Relaxed crystal structures

IrGaSi (Cmce), relaxed in r2SCAN:
{"group": "Cmce", "cell": {"a": 10.374, "b": 8.286, "c": 8.362}, "sites": [["Ir", "8d", 0.2125, 0, 0], ["Ir", "8f", 0, 0.189, 0.1868], ["Si", "16g", 0.1273, 0.0485, 0.7274], ["Ga", "16g", 0.1281, 0.2204, 0.4452]]}

IrGaSi (Aea2), relaxed in r2SCAN:
{"group": "Aea2", "cell": {"a": 8.352, "b": 8.275, "c": 10.423}, "sites": [["Ir", "4a", 0, 0, 0.2125], ["Ir", "4a", 0, 0, 0.7856], ["Ir", "8b", 0.1842, 0.1894, -0.0008], ["Si", "8b", 0.7271, 0.0474, 0.1265], ["Ga", "8b", 0.4436, 0.2209, 0.126], ["Ga", "8b", 0.7226, 0.0515, 0.8729], ["Si", "8b", 0.4492, 0.2256, 0.87]]}

SiTe2 (P21/c), relaxed in r2SCAN:
{"group": "P2_1/c", "cell": {"a": 6.941, "b": 9.389, "c": 6.703, "beta": 98.74}, "sites": [["Si", "4e", 0.8821, 0.1349, 0.8889], ["Te", "4e", 0.2436, 0.103, 0.0056], ["Te", "4e", 0.7527, 0.3619, 0.0162]]}

SiTe2 (I41/acd), relaxed in r2SCAN:
{"group": "I4_1/acd", "origin": 2, "cell": {"a": 12.904, "c": 20.809}, "sites": [["Si", "32g", 0.0844, 0.126, 0.3104], ["Te", "16d", 0, 0.25, 0.2322], ["Te", "16e", 0.198, 0, 0.25], ["Te", "32g", 0.2293, 0.2106, 0.3736]]}

SiTe2 (P21/c), relaxed in r2SCAN:
{"group": "P2_1/c", "cell": {"a": 8.668, "b": 8.917, "c": 16.408, "beta": 103.65}, "sites": [["Si", "4e", 0.0575, 0.1356, 0.3368], ["Si", "4e", 0.2013, 0.1285, 0.6658], ["Si", "4e", 0.3635, 0.1303, 0.0004], ["Te", "4e", 0.074, 0.1274, 0.9234], ["Te", "4e", 0.0874, 0.615, 0.9112], ["Te", "4e", 0.2288, 0.6188, 0.2433], ["Te", "4e", 0.2681, 0.1353, 0.2527], ["Te", "4e", 0.4131, 0.1254, 0.5815], ["Te", "4e", 0.4302, 0.6081, 0.5862]]}

SiTe2 (Fdd2), relaxed in r2SCAN:
{"group": "Fdd2", "cell": {"a": 13.232, "b": 25.477, "c": 7.912}, "sites": [["Si", "8a", 0, 0, 0], ["Si", "16b", 0.1268, 0.137, -0.007], ["Te", "16b", 0.0515, 0.0727, 0.2015], ["Te", "16b", 0.1633, 0.978, 0.8488], ["Te", "16b", 0.0628, 0.1278, 0.6919]]}
